Relaxed point defects in Rh2Ge3Se3 (R-3)

Each is one defect in a periodic cell, named by the atoms that it adds and removes. Nearby atoms may have rearranged, and its site needn't be the most stable one. Unless it was free, the lattice is the bulk crystal's, which may come from another functional.

Rh in place of one Se atom (Ge24Rh17Se23, charge +1), relaxed in r2SCAN:
64
Lattice="-6.0626 -10.5008 0 -12.1253 0 0 0 -7.0005 -9.953" pbc="T T T"
Se -3.932 -10.776 -9.951
Se -8.182 -15.28 -8.914
Se -12.972 -9.986 -8.922
Se -9.161 -6.268 -8.885
Rh -12.116 -14.021 -8.658
Rh -6.008 -13.982 -8.707
Rh -9.082 -8.789 -8.718
Rh -3.035 -8.738 -8.718
Ge -3.977 -12.736 -8.41
Ge -9.06 -11.167 -8.43
Ge -5.11 -7.613 -8.401
Ge -2.021 -6.896 -7.562
Ge -11.179 -8.79 -7.539
Ge -10.068 -14.132 -7.376
Ge -13.047 -12.199 -7.38
Ge -11.07 -5.274 -7.441
Ge -7.19 -5.241 -7.391
Ge -6.958 -13.09 -6.779
Ge -7.854 -8.452 -6.757
Ge -3.117 -9.872 -6.597
Rh -15.152 -12.242 -6.259
Rh -9.065 -12.248 -6.27
Rh -6.067 -7.045 -6.268
Rh -12.164 -7.043 -6.244
Se -11.272 -11.033 -6.027
Se -3.862 -5.731 -6.005
Se -9.047 -4.263 -6.009
Se -5.268 -12.448 -5.067
Se -8.216 -10.153 -5.009
Se -13.442 -8.77 -5.006
Se -4.782 -8.832 -5.003
Se -10.603 -7.009 -4.447
Se -14.278 -11.776 -3.954
Se -2.991 -2.828 -3.977
Se -6.958 -6.536 -3.949
Rh -12.097 -10.525 -3.72
Rh -6.085 -10.513 -3.702
Rh -3.07 -5.351 -3.707
Rh -9.046 -5.182 -3.688
Rh -12.43 -5.78 -3.456
Ge -15.079 -7.708 -3.401
Ge -11.083 -3.945 -3.411
Ge -10.217 -9.163 -3.275
Ge -10.963 -12.321 -2.616
Ge -5.149 -5.349 -2.59
Ge -8.046 -3.351 -2.595
Ge -16.176 -10.627 -2.403
Ge -7.001 -8.701 -2.402
Ge -1.133 -1.73 -2.424
Ge -13.039 -9.916 -1.582
Ge -14.154 -4.903 -1.604
Ge -9.121 -6.329 -1.549
Rh -15.136 -8.809 -1.259
Rh -12.181 -3.552 -1.289
Rh -6.036 -3.498 -1.31
Rh -9.084 -8.718 -1.236
Se -9.053 -11.238 -1.062
Se -5.196 -7.56 -1.053
Se -10.005 -2.234 -1.047
Se -11.285 -8.971 -0.01
Se -14.226 -6.795 -0.004
Se -10.849 -5.319 -0.012
Se -7.321 -5.189 -0.014
Se -6.876 -1.548 -0.019

Rh in place of one Se atom (Ge24Rh17Se23, charge +3), loosely relaxed in r2SCAN:
64
Lattice="-6.0626 -10.5008 0 -12.1253 0 0 0 -7.0005 -9.953" pbc="T T T"
Se -10.854 -12.314 -9.939
Se -8.193 -15.292 -8.905
Se -12.981 -9.971 -8.926
Se -9.149 -6.267 -8.905
Rh -12.128 -14.02 -8.653
Rh -6.009 -13.997 -8.734
Rh -9.075 -8.784 -8.722
Rh -3.049 -8.743 -8.718
Ge -3.976 -12.755 -8.425
Ge -9.043 -11.161 -8.432
Ge -5.128 -7.612 -8.393
Ge -2.006 -6.913 -7.601
Ge -11.171 -8.811 -7.544
Ge -11.052 -5.294 -7.489
Ge -10.087 -14.119 -7.362
Ge -13.054 -12.205 -7.378
Ge -7.215 -5.235 -7.385
Ge -6.975 -13.098 -6.824
Ge -7.863 -8.449 -6.754
Ge -3.137 -9.871 -6.591
Rh -15.17 -12.241 -6.266
Rh -9.054 -12.239 -6.273
Rh -12.171 -7.061 -6.268
Rh -6.092 -7.028 -6.253
Se -11.266 -11.038 -6.043
Se -3.921 -5.701 -5.97
Se -9.103 -4.277 -6.006
Se -5.272 -12.375 -5.104
Se -8.218 -10.147 -5.001
Se -13.436 -8.808 -5.03
Se -4.782 -8.801 -4.987
Se -10.639 -7.095 -4.457
Se -14.282 -11.797 -3.964
Se -7.014 -6.493 -3.95
Se -2.948 -2.811 -3.981
Rh -12.096 -10.56 -3.736
Rh -6.086 -10.485 -3.699
Rh -2.957 -5.355 -3.737
Rh -9.208 -5.251 -3.662
Ge -15.022 -7.724 -3.421
Ge -11.106 -3.731 -3.448
Ge -10.196 -9.233 -3.273
Rh -12.172 -5.718 -3.183
Ge -10.959 -12.347 -2.638
Ge -5.107 -5.372 -2.604
Ge -8.097 -3.375 -2.587
Ge -16.157 -10.617 -2.419
Ge -7.016 -8.699 -2.384
Ge -1.13 -1.686 -2.396
Ge -13.031 -9.934 -1.592
Ge -14.131 -4.854 -1.557
Ge -9.168 -6.362 -1.504
Rh -15.118 -8.805 -1.274
Rh -12.161 -3.515 -1.266
Rh -6.028 -3.526 -1.344
Rh -9.093 -8.745 -1.22
Se -5.179 -7.566 -1.08
Se -3.01 -0.746 -1.052
Se -9.984 -2.218 -1.046
Se -11.3 -8.981 -0.001
Se -14.222 -6.788 -0.008
Se -7.33 -5.203 -0.036
Se -3.925 -3.789 -0.031
Se -6.876 -1.577 -0.031

Rh in place of one Se atom (Ge24Rh17Se23, charge -1), relaxed in r2SCAN:
64
Lattice="-6.0626 -10.5008 0 -12.1253 0 0 0 -7.0005 -9.953" pbc="T T T"
Se -3.962 -10.742 -9.933
Se -6.886 -8.541 -9.936
Se -8.179 -15.267 -8.928
Se -12.978 -9.981 -8.917
Se -9.152 -6.264 -8.883
Rh -12.123 -14.004 -8.655
Rh -6.011 -13.97 -8.695
Rh -9.092 -8.792 -8.7
Rh -3.044 -8.709 -8.683
Ge -4.025 -12.69 -8.362
Ge -9.007 -11.164 -8.375
Ge -5.146 -7.611 -8.359
Ge -11.188 -8.833 -7.558
Ge -2.002 -6.869 -7.551
Ge -17.114 -15.72 -7.449
Ge -10.079 -14.106 -7.381
Ge -13.047 -12.18 -7.379
Ge -7.191 -5.214 -7.38
Ge -3.1 -9.825 -6.553
Ge -8.105 -8.276 -6.559
Ge -6.941 -13.417 -6.509
Rh -12.1 -7.013 -6.275
Rh -9.07 -12.275 -6.245
Rh -15.138 -12.194 -6.236
Rh -6.101 -7.004 -6.234
Se -15.116 -14.714 -6.007
Se -11.258 -11.035 -6.021
Se -3.863 -5.709 -6.004
Rh -0.923 -4.902 -5.133
Se -5.217 -12.43 -4.995
Se -8.164 -10.246 -4.989
Se -4.788 -8.789 -4.979
Se -13.402 -8.706 -4.95
Se -10.016 -7.264 -4.97
Se -14.252 -11.779 -3.93
Se -6.939 -6.467 -3.92
Se -3.017 -2.79 -3.929
Rh -12.073 -10.5 -3.712
Rh -6.057 -10.493 -3.677
Rh -3.066 -5.294 -3.679
Rh -9.137 -5.236 -3.723
Ge -11.406 -4.234 -3.559
Ge -10.068 -9.223 -3.397
Ge -15.059 -7.666 -3.382
Ge -10.995 -12.301 -2.584
Ge -5.152 -5.331 -2.558
Ge -8.128 -3.401 -2.579
Ge -16.146 -10.628 -2.388
Ge -6.988 -8.678 -2.391
Ge -1.097 -1.727 -2.406
Ge -13.021 -9.905 -1.567
Ge -9.197 -6.336 -1.592
Ge -14.162 -4.809 -1.593
Rh -9.086 -8.709 -1.262
Rh -12.174 -3.538 -1.277
Rh -6.071 -3.493 -1.301
Rh -15.123 -8.792 -1.246
Se -10.002 -2.255 -1.051
Se -9.05 -11.23 -1.048
Se -5.192 -7.537 -1.038
Se -11.281 -8.959 -0.006
Se -14.235 -6.751 0
Se -10.855 -5.301 -0.008
Se -7.345 -5.2 -0.009

Rh in place of one Se atom (Ge24Rh17Se23, charge -3), relaxed in r2SCAN:
64
Lattice="-6.0626 -10.5008 0 -12.1253 0 0 0 -7.0005 -9.953" pbc="T T T"
Se -3.962 -10.747 -9.944
Se -6.882 -8.531 -9.922
Se -8.175 -15.265 -8.925
Se -12.984 -10.002 -8.922
Se -9.164 -6.249 -8.848
Rh -6.029 -13.903 -8.717
Rh -9.084 -8.792 -8.705
Rh -3.051 -8.719 -8.687
Rh -12.123 -14.024 -8.647
Ge -4.026 -12.677 -8.372
Ge -9.02 -11.167 -8.388
Ge -5.143 -7.609 -8.352
Ge -11.194 -8.825 -7.584
Ge -1.999 -6.884 -7.558
Ge -10.071 -14.123 -7.377
Ge -13.04 -12.195 -7.38
Ge -7.243 -5.26 -7.419
Ge -11.32 -5.009 -7.105
Ge -6.901 -13.33 -6.561
Ge -8.113 -8.27 -6.563
Ge -3.101 -9.824 -6.548
Rh -9.053 -12.28 -6.258
Rh -12.112 -7.066 -6.295
Rh -15.129 -12.19 -6.241
Rh -6.104 -7.012 -6.234
Se -15.125 -14.706 -5.989
Se -11.248 -11.05 -6.03
Se -3.837 -5.72 -5.985
Rh -0.923 -4.799 -5.153
Se -5.197 -12.39 -5.006
Se -8.162 -10.25 -4.985
Se -4.769 -8.782 -4.977
Se -13.394 -8.734 -4.958
Se -10.037 -7.274 -4.99
Se -2.961 -2.848 -3.953
Se -14.237 -11.786 -3.937
Se -6.969 -6.5 -3.917
Rh -12.057 -10.524 -3.712
Rh -6.047 -10.482 -3.678
Rh -3.095 -5.322 -3.666
Rh -9.147 -5.239 -3.721
Ge -11.4 -4.242 -3.559
Ge -10.073 -9.225 -3.395
Ge -14.993 -7.647 -3.354
Ge -5.168 -5.319 -2.579
Ge -8.127 -3.41 -2.587
Ge -4.903 -1.825 -2.59
Ge -16.142 -10.614 -2.385
Ge -6.976 -8.68 -2.38
Ge -1.085 -1.736 -2.424
Ge -14.09 -4.862 -1.663
Ge -13.016 -9.92 -1.568
Ge -9.198 -6.347 -1.599
Rh -9.083 -8.714 -1.263
Rh -12.156 -3.527 -1.281
Rh -6.088 -3.494 -1.305
Rh -15.106 -8.806 -1.245
Se -9.029 -11.238 -1.052
Se -9.997 -2.24 -1.05
Se -5.195 -7.567 -1.036
Se -11.275 -8.966 -0.011
Se -14.224 -6.759 -0.007
Se -10.853 -5.318 -0.006
Se -7.368 -5.199 -0.048

Rh in place of one Se atom (Ge24Rh17Se23, charge +2, atomic moments summing to 0.9 μB), relaxed in r2SCAN:
64
Lattice="-6.0626 -10.5008 0 -12.1253 0 0 0 -7.0005 -9.953" pbc="T T T"
Se -8.188 -15.285 -8.912
Se -12.983 -9.977 -8.923
Se -9.153 -6.267 -8.896
Rh -12.124 -14.019 -8.657
Rh -6.01 -13.991 -8.724
Rh -9.084 -8.783 -8.717
Rh -3.05 -8.743 -8.718
Ge -3.981 -12.743 -8.42
Ge -9.048 -11.163 -8.431
Ge -5.127 -7.616 -8.393
Ge -2.028 -6.903 -7.581
Ge -11.183 -8.803 -7.542
Ge -11.059 -5.29 -7.478
Ge -10.076 -14.128 -7.372
Ge -13.053 -12.204 -7.377
Ge -7.201 -5.233 -7.385
Ge -6.975 -13.099 -6.809
Ge -7.863 -8.444 -6.75
Ge -3.132 -9.873 -6.593
Rh -15.164 -12.244 -6.263
Rh -9.062 -12.245 -6.272
Rh -12.173 -7.054 -6.26
Rh -6.083 -7.032 -6.257
Se -11.272 -11.037 -6.034
Se -3.873 -5.726 -5.999
Se -9.085 -4.273 -6.013
Se -5.272 -12.401 -5.094
Se -8.219 -10.151 -5.004
Se -13.442 -8.798 -5.027
Se -4.782 -8.809 -4.991
Se -10.611 -7.079 -4.468
Se -14.279 -11.792 -3.961
Se -2.969 -2.82 -3.977
Se -6.992 -6.503 -3.946
Rh -12.097 -10.546 -3.727
Rh -6.086 -10.494 -3.703
Rh -2.987 -5.351 -3.721
Rh -9.152 -5.225 -3.678
Ge -15.032 -7.713 -3.411
Ge -11.09 -3.786 -3.433
Ge -10.201 -9.211 -3.275
Rh -12.211 -5.752 -3.228
Ge -10.964 -12.339 -2.631
Ge -5.11 -5.355 -2.606
Ge -8.079 -3.372 -2.595
Ge -16.165 -10.619 -2.414
Ge -7.008 -8.699 -2.391
Ge -1.136 -1.699 -2.407
Ge -13.036 -9.931 -1.586
Ge -14.137 -4.879 -1.584
Ge -9.16 -6.35 -1.531
Rh -15.125 -8.806 -1.267
Rh -12.176 -3.526 -1.275
Rh -6.035 -3.517 -1.334
Rh -9.091 -8.733 -1.228
Se -5.186 -7.56 -1.071
Se -3.005 -0.743 -1.054
Se -9.994 -2.222 -1.046
Se -11.295 -8.979 -0.004
Se -14.226 -6.79 -0.006
Se -10.853 -5.313 0
Se -7.329 -5.197 -0.03
Se -3.937 -3.781 -0.013
Se -6.881 -1.571 -0.021

Rh in place of one Se atom (Ge24Rh17Se23, charge -2, atomic moments summing to 0.8 μB), relaxed in r2SCAN:
64
Lattice="-6.0626 -10.5008 0 -12.1253 0 0 0 -7.0005 -9.953" pbc="T T T"
Se -3.964 -10.742 -9.938
Se -6.884 -8.526 -9.927
Se -8.177 -15.266 -8.931
Se -12.981 -9.993 -8.916
Se -9.16 -6.254 -8.858
Rh -12.123 -14.008 -8.652
Rh -6.018 -13.941 -8.709
Rh -9.089 -8.793 -8.7
Rh -3.048 -8.712 -8.683
Ge -4.027 -12.681 -8.364
Ge -9.009 -11.166 -8.376
Ge -5.144 -7.604 -8.354
Ge -11.19 -8.838 -7.566
Ge -1.995 -6.872 -7.556
Ge -17.179 -15.661 -7.372
Ge -10.075 -14.114 -7.38
Ge -13.044 -12.184 -7.378
Ge -7.205 -5.223 -7.387
Ge -8.106 -8.273 -6.559
Ge -6.923 -13.428 -6.519
Ge -3.096 -9.819 -6.547
Rh -9.058 -12.284 -6.252
Rh -12.094 -7.027 -6.295
Rh -15.136 -12.189 -6.236
Rh -6.099 -7.002 -6.23
Se -15.12 -14.707 -5.998
Se -11.25 -11.044 -6.024
Se -3.851 -5.709 -5.988
Rh -0.941 -4.895 -5.131
Se -5.212 -12.423 -4.999
Se -8.159 -10.251 -4.991
Se -4.776 -8.783 -4.976
Se -13.392 -8.707 -4.955
Se -10.023 -7.267 -4.98
Se -14.243 -11.781 -3.933
Se -6.958 -6.482 -3.916
Se -2.991 -2.815 -3.941
Rh -12.065 -10.504 -3.712
Rh -6.052 -10.488 -3.68
Rh -3.09 -5.302 -3.664
Rh -9.147 -5.237 -3.721
Ge -11.418 -4.245 -3.564
Ge -10.068 -9.224 -3.399
Ge -15.029 -7.654 -3.365
Ge -10.981 -12.31 -2.588
Ge -5.169 -5.322 -2.566
Ge -8.132 -3.405 -2.58
Ge -16.145 -10.622 -2.389
Ge -6.985 -8.68 -2.389
Ge -1.094 -1.73 -2.418
Ge -13.022 -9.906 -1.57
Ge -9.199 -6.34 -1.594
Ge -14.14 -4.823 -1.615
Rh -9.087 -8.709 -1.264
Rh -12.17 -3.529 -1.278
Rh -6.083 -3.489 -1.298
Rh -15.123 -8.798 -1.242
Se -10 -2.247 -1.05
Se -9.041 -11.231 -1.048
Se -5.198 -7.547 -1.046
Se -11.28 -8.959 -0.009
Se -14.234 -6.751 0.001
Se -10.854 -5.305 -0.009
Se -7.354 -5.197 -0.022

Rh in place of one Se atom (Ge24Rh17Se23, charge -4, atomic moments summing to 0.9 μB), relaxed in r2SCAN:
64
Lattice="-6.0626 -10.5008 0 -12.1253 0 0 0 -7.0005 -9.953" pbc="T T T"
Se -3.966 -10.743 -9.936
Se -6.884 -8.525 -9.936
Se -8.172 -15.262 -8.93
Se -12.996 -10.017 -8.906
Se -9.161 -6.249 -8.844
Rh -6.028 -13.903 -8.714
Rh -9.085 -8.798 -8.705
Rh -3.053 -8.715 -8.684
Rh -12.124 -14.017 -8.647
Ge -4.03 -12.673 -8.364
Ge -9.014 -11.164 -8.384
Ge -5.145 -7.608 -8.353
Ge -11.191 -8.841 -7.58
Ge -1.995 -6.877 -7.558
Ge -10.066 -14.126 -7.382
Ge -13.043 -12.19 -7.376
Ge -7.238 -5.254 -7.412
Ge -11.334 -5.013 -7.095
Ge -6.916 -13.342 -6.56
Ge -8.114 -8.265 -6.567
Ge -3.096 -9.818 -6.547
Rh -9.059 -12.282 -6.259
Rh -12.115 -7.085 -6.31
Rh -15.131 -12.185 -6.239
Rh -6.102 -7.011 -6.235
Se -15.128 -14.703 -5.982
Se -11.254 -11.067 -6.019
Se -3.818 -5.719 -5.994
Rh -0.932 -4.81 -5.178
Se -5.208 -12.385 -5.016
Se -8.163 -10.252 -4.984
Se -4.765 -8.777 -4.977
Se -13.394 -8.729 -4.955
Se -10.043 -7.271 -4.988
Se -2.955 -2.855 -3.957
Se -14.245 -11.781 -3.93
Se -6.962 -6.506 -3.918
Rh -12.053 -10.518 -3.707
Rh -6.046 -10.478 -3.676
Rh -3.104 -5.323 -3.669
Rh -9.144 -5.232 -3.713
Ge -11.42 -4.282 -3.556
Ge -10.067 -9.225 -3.399
Ge -14.995 -7.646 -3.354
Ge -5.169 -5.322 -2.576
Ge -8.133 -3.409 -2.579
Ge -4.898 -1.826 -2.593
Ge -16.139 -10.612 -2.389
Ge -6.975 -8.672 -2.388
Ge -1.075 -1.745 -2.432
Ge -14.082 -4.859 -1.672
Ge -13.011 -9.918 -1.566
Ge -9.194 -6.338 -1.599
Rh -9.083 -8.706 -1.268
Rh -12.143 -3.528 -1.285
Rh -6.086 -3.494 -1.305
Rh -15.102 -8.803 -1.244
Se -9.019 -11.234 -1.058
Se -10.004 -2.232 -1.054
Se -5.195 -7.571 -1.031
Se -11.275 -8.957 -0.014
Se -14.228 -6.755 -0.002
Se -10.846 -5.316 -0.006
Se -7.362 -5.197 -0.043

Ge in place of one Rh atom (Ge25Rh15Se24, charge +1), relaxed in r2SCAN:
64
Lattice="-6.0626 -10.5008 0 -12.1253 0 0 0 -7.0005 -9.953" pbc="T T T"
Se -8.205 -15.254 -8.912
Se -12.989 -9.994 -8.902
Se -9.096 -6.268 -8.91
Rh -12.121 -14.001 -8.66
Rh -5.998 -13.958 -8.696
Rh -9.084 -8.822 -8.694
Rh -3.093 -8.722 -8.693
Ge -3.997 -12.693 -8.379
Ge -8.988 -11.188 -8.379
Ge -5.192 -7.621 -8.378
Ge -16.9 -15.637 -7.568
Ge -11.149 -9.022 -7.577
Ge -2.249 -6.826 -7.566
Ge -10.084 -14.095 -7.384
Ge -13.063 -12.196 -7.381
Ge -7.157 -5.22 -7.39
Ge -6.942 -13.355 -6.562
Ge -3.146 -9.842 -6.557
Ge -8.097 -8.305 -6.554
Ge -12.127 -6.993 -6.476
Rh -9.056 -12.283 -6.231
Rh -15.149 -12.205 -6.23
Rh -6.111 -7.013 -6.231
Se -15.09 -14.709 -6.011
Se -11.258 -11.059 -6.015
Se -3.951 -5.708 -6.004
Se -5.213 -12.455 -4.976
Se -8.171 -10.252 -4.975
Se -4.797 -8.789 -4.971
Se -13.432 -8.73 -4.921
Se -9.976 -7.256 -4.909
Se -12.955 -5.015 -4.913
Se -14.255 -11.76 -3.928
Se -6.927 -6.477 -3.913
Se -3.053 -2.775 -3.922
Rh -12.078 -10.494 -3.707
Rh -6.058 -10.498 -3.676
Rh -3.031 -5.285 -3.71
Rh -9.114 -5.221 -3.703
Ge -10.07 -9.222 -3.381
Ge -15.072 -7.664 -3.389
Ge -11.22 -4.116 -3.378
Ge -10.998 -12.29 -2.576
Ge -5.13 -5.316 -2.575
Ge -8.098 -3.38 -2.572
Ge -16.139 -10.615 -2.394
Ge -6.983 -8.683 -2.386
Ge -1.112 -1.71 -2.391
Ge -13.024 -9.885 -1.58
Ge -9.165 -6.336 -1.569
Ge -14.164 -4.781 -1.576
Rh -15.126 -8.775 -1.26
Rh -9.082 -8.714 -1.25
Rh -12.159 -3.51 -1.251
Rh -6.052 -3.494 -1.297
Se -5.19 -7.52 -1.051
Se -9.064 -11.227 -1.045
Se -9.983 -2.231 -1.039
Se -11.29 -8.96 -0.012
Se -14.228 -6.742 -0.018
Se -10.841 -5.302 -0.004
Se -7.326 -5.204 -0.012
Se -3.942 -3.747 -0.001
Se -6.9 -1.544 0.001

Ge in place of one Rh atom (Ge25Rh15Se24, charge +3), relaxed in r2SCAN:
64
Lattice="-6.0626 -10.5008 0 -12.1253 0 0 0 -7.0005 -9.953" pbc="T T T"
Se -10.839 -12.292 -9.951
Se -15.142 -16.758 -8.911
Se -8.207 -15.248 -8.928
Se -13.014 -9.98 -8.894
Rh -12.119 -14.004 -8.67
Rh -5.995 -13.954 -8.714
Rh -9.087 -8.787 -8.682
Rh -3.089 -8.727 -8.692
Ge -3.982 -12.699 -8.387
Ge -8.979 -11.184 -8.385
Ge -5.207 -7.636 -8.378
Ge -16.879 -15.613 -7.584
Ge -11.133 -9.108 -7.564
Ge -2.257 -6.813 -7.593
Ge -10.063 -14.102 -7.4
Ge -13.082 -12.194 -7.385
Ge -7.157 -5.225 -7.392
Ge -6.935 -13.347 -6.584
Ge -3.143 -9.838 -6.538
Ge -8.085 -8.303 -6.547
Ge -12.131 -6.891 -6.4
Rh -9.049 -12.28 -6.235
Rh -15.148 -12.209 -6.221
Rh -6.098 -7.015 -6.225
Se -15.086 -14.712 -6.009
Se -11.256 -11.072 -6.012
Se -3.948 -5.711 -6.012
Se -5.221 -12.465 -4.967
Se -8.173 -10.257 -4.977
Se -4.796 -8.788 -4.962
Se -13.426 -8.744 -4.915
Se -9.972 -7.27 -4.923
Se -12.966 -5.028 -4.927
Se -14.271 -11.76 -3.914
Se -6.923 -6.482 -3.914
Se -3.048 -2.778 -3.934
Rh -12.088 -10.503 -3.706
Rh -6.061 -10.504 -3.68
Rh -3.033 -5.293 -3.726
Rh -9.121 -5.226 -3.716
Ge -10.051 -9.24 -3.401
Ge -15.078 -7.669 -3.391
Ge -11.197 -4.094 -3.354
Ge -10.994 -12.304 -2.578
Ge -5.129 -5.321 -2.577
Ge -8.105 -3.379 -2.567
Ge -16.142 -10.611 -2.393
Ge -6.981 -8.682 -2.389
Ge -1.122 -1.704 -2.388
Ge -13.035 -9.883 -1.575
Ge -9.161 -6.328 -1.56
Ge -14.168 -4.774 -1.579
Rh -15.131 -8.771 -1.254
Rh -9.089 -8.716 -1.25
Rh -6.056 -3.502 -1.294
Rh -12.158 -3.494 -1.235
Se -9.079 -11.236 -1.051
Se -5.186 -7.517 -1.058
Se -9.981 -2.222 -1.036
Se -11.296 -8.968 -0.001
Se -14.232 -6.735 -0.015
Se -7.327 -5.206 -0.017
Se -3.953 -3.745 0.001
Se -6.917 -1.564 -0.002

Ge in place of one Rh atom (Ge25Rh15Se24, charge -1), relaxed in r2SCAN:
64
Lattice="-6.0626 -10.5008 0 -12.1253 0 0 0 -7.0005 -9.953" pbc="T T T"
Se -8.205 -15.27 -8.895
Se -13.003 -10.002 -8.896
Se -9.103 -6.278 -8.911
Rh -12.12 -13.995 -8.664
Rh -5.985 -13.959 -8.678
Rh -9.067 -8.838 -8.696
Rh -3.109 -8.718 -8.691
Ge -3.987 -12.705 -8.367
Ge -8.998 -11.194 -8.375
Ge -5.189 -7.61 -8.369
Ge -11.132 -9.026 -7.556
Ge -16.898 -15.631 -7.508
Ge -2.271 -6.858 -7.496
Ge -10.091 -14.102 -7.387
Ge -13.057 -12.202 -7.38
Ge -7.161 -5.209 -7.39
Ge -8.085 -8.315 -6.553
Ge -6.947 -13.368 -6.545
Ge -3.142 -9.839 -6.544
Ge -12.122 -7.009 -6.403
Rh -9.058 -12.299 -6.234
Rh -15.127 -12.195 -6.223
Rh -6.124 -7.004 -6.23
Se -15.038 -14.678 -5.979
Se -11.261 -11.095 -6.003
Se -4.012 -5.659 -5.972
Se -5.203 -12.441 -4.978
Se -8.161 -10.265 -4.979
Se -4.814 -8.776 -4.973
Se -13.487 -8.765 -4.928
Se -9.905 -7.254 -4.929
Se -12.969 -4.982 -4.909
Se -14.261 -11.767 -3.915
Se -6.932 -6.482 -3.905
Se -3.054 -2.77 -3.912
Rh -12.083 -10.5 -3.706
Rh -6.059 -10.5 -3.66
Rh -3.036 -5.275 -3.696
Rh -9.105 -5.216 -3.69
Ge -10.075 -9.215 -3.387
Ge -15.084 -7.66 -3.386
Ge -11.218 -4.107 -3.379
Ge -10.995 -12.287 -2.57
Ge -5.135 -5.32 -2.564
Ge -8.105 -3.375 -2.556
Ge -16.132 -10.607 -2.391
Ge -6.988 -8.676 -2.378
Ge -1.112 -1.713 -2.38
Ge -13.022 -9.885 -1.58
Ge -9.175 -6.342 -1.571
Ge -14.169 -4.78 -1.567
Rh -15.118 -8.769 -1.258
Rh -6.057 -3.489 -1.296
Rh -9.09 -8.715 -1.247
Rh -12.161 -3.511 -1.247
Se -5.185 -7.514 -1.033
Se -9.984 -2.227 -1.03
Se -3.003 -0.732 -1.039
Se -11.293 -8.955 -0.02
Se -14.225 -6.739 -0.016
Se -10.842 -5.304 -0.005
Se -7.347 -5.203 -0.016
Se -3.94 -3.784 -0.007
Se -6.886 -1.531 -0.001

Ge in place of one Rh atom (Ge25Rh15Se24, charge +2, atomic moments summing to 0.8 μB), relaxed in r2SCAN:
64
Lattice="-6.0626 -10.5008 0 -12.1253 0 0 0 -7.0005 -9.953" pbc="T T T"
Se -15.151 -16.764 -8.91
Se -8.207 -15.251 -8.92
Se -13.003 -9.987 -8.899
Rh -12.12 -14.001 -8.667
Rh -5.997 -13.954 -8.708
Rh -9.086 -8.803 -8.688
Rh -3.09 -8.727 -8.691
Ge -3.989 -12.695 -8.382
Ge -8.984 -11.184 -8.381
Ge -5.199 -7.63 -8.376
Ge -16.886 -15.621 -7.577
Ge -11.146 -9.057 -7.569
Ge -2.257 -6.819 -7.58
Ge -10.076 -14.099 -7.39
Ge -13.07 -12.196 -7.382
Ge -7.156 -5.22 -7.392
Ge -6.939 -13.345 -6.578
Ge -3.142 -9.841 -6.545
Ge -8.091 -8.304 -6.549
Ge -12.129 -6.934 -6.434
Rh -9.055 -12.282 -6.233
Rh -15.146 -12.208 -6.226
Rh -6.106 -7.013 -6.228
Se -15.086 -14.711 -6.009
Se -11.258 -11.063 -6.013
Se -3.951 -5.71 -6.007
Se -5.217 -12.461 -4.974
Se -8.172 -10.256 -4.976
Se -4.797 -8.788 -4.968
Se -13.428 -8.737 -4.917
Se -9.973 -7.264 -4.914
Se -12.96 -5.022 -4.923
Se -14.262 -11.761 -3.921
Se -6.924 -6.479 -3.912
Se -3.05 -2.778 -3.927
Rh -12.084 -10.499 -3.706
Rh -6.059 -10.502 -3.68
Rh -3.029 -5.292 -3.72
Rh -9.117 -5.225 -3.709
Ge -10.061 -9.234 -3.391
Ge -15.077 -7.67 -3.39
Ge -11.206 -4.106 -3.366
Ge -10.996 -12.297 -2.577
Ge -5.128 -5.319 -2.577
Ge -8.102 -3.38 -2.57
Ge -16.141 -10.614 -2.394
Ge -6.981 -8.684 -2.389
Ge -1.116 -1.707 -2.39
Ge -13.03 -9.885 -1.578
Ge -9.163 -6.334 -1.564
Ge -14.166 -4.779 -1.578
Rh -15.129 -8.774 -1.256
Rh -9.085 -8.716 -1.25
Rh -6.054 -3.499 -1.297
Rh -12.159 -3.504 -1.245
Se -5.188 -7.518 -1.056
Se -9.071 -11.233 -1.047
Se -9.983 -2.227 -1.037
Se -11.293 -8.965 -0.008
Se -14.23 -6.74 -0.017
Se -10.839 -5.296 -0.001
Se -7.328 -5.203 -0.015
Se -3.949 -3.746 0.001
Se -6.908 -1.556 0.001

Se in place of one Rh atom (Ge24Rh15Se25, charge +1), relaxed in r2SCAN:
64
Lattice="-6.0626 -10.5008 0 -12.1253 0 0 0 -7.0005 -9.953" pbc="T T T"
Se -14.244 -13.741 -9.949
Se -3.966 -10.748 -9.943
Se -6.906 -8.54 -9.933
Se -8.148 -15.333 -8.945
Se -13.002 -9.954 -8.913
Se -9.094 -6.286 -8.908
Rh -12.147 -13.996 -8.661
Rh -5.971 -14.028 -8.712
Rh -9.103 -8.772 -8.667
Rh -3.076 -8.724 -8.683
Ge -9.046 -11.136 -8.631
Ge -3.986 -12.716 -8.393
Ge -5.181 -7.633 -8.349
Ge -10.085 -14.406 -7.562
Ge -10.966 -5.331 -7.57
Ge -11.226 -8.817 -7.534
Ge -2.028 -6.932 -7.545
Ge -13.056 -12.132 -7.362
Ge -7.187 -5.204 -7.363
Se -8.918 -12.515 -6.561
Ge -6.697 -13.588 -6.516
Ge -3.126 -9.834 -6.544
Ge -8.123 -8.269 -6.493
Rh -12.134 -6.983 -6.263
Rh -15.164 -12.205 -6.24
Rh -6.103 -6.994 -6.224
Se -11.355 -10.909 -6.066
Se -15.13 -14.716 -6.028
Se -3.924 -5.745 -5.99
Se -5.228 -12.426 -4.965
Se -4.794 -8.788 -4.966
Se -13.417 -8.682 -4.959
Se -10.04 -7.223 -4.965
Se -8.199 -10.102 -4.861
Se -12.947 -5.057 -4.925
Se -14.265 -11.763 -3.942
Se -6.928 -6.456 -3.918
Rh -12.102 -10.473 -3.714
Rh -3.03 -5.288 -3.678
Rh -9.119 -5.199 -3.72
Se -3.017 -2.797 -3.71
Rh -6.072 -10.465 -3.643
Ge -10.102 -9.183 -3.383
Ge -15.073 -7.659 -3.388
Ge -11.2 -4.092 -3.347
Ge -11.001 -12.276 -2.561
Ge -5.136 -5.31 -2.567
Ge -8.096 -3.364 -2.587
Ge -16.145 -10.595 -2.403
Ge -7.019 -8.653 -2.399
Ge -1.119 -1.673 -2.336
Ge -13.049 -9.889 -1.596
Ge -9.179 -6.347 -1.617
Ge -14.183 -4.73 -1.556
Rh -15.13 -8.779 -1.255
Rh -6.072 -3.489 -1.291
Rh -9.114 -8.693 -1.248
Rh -12.15 -3.481 -1.232
Se -5.188 -7.52 -1.06
Se -9.097 -11.196 -1.017
Se -9.994 -2.195 -1.034
Se -11.318 -8.963 -0.023
Se -10.881 -5.319 -0.039
Se -7.318 -5.233 -0.038
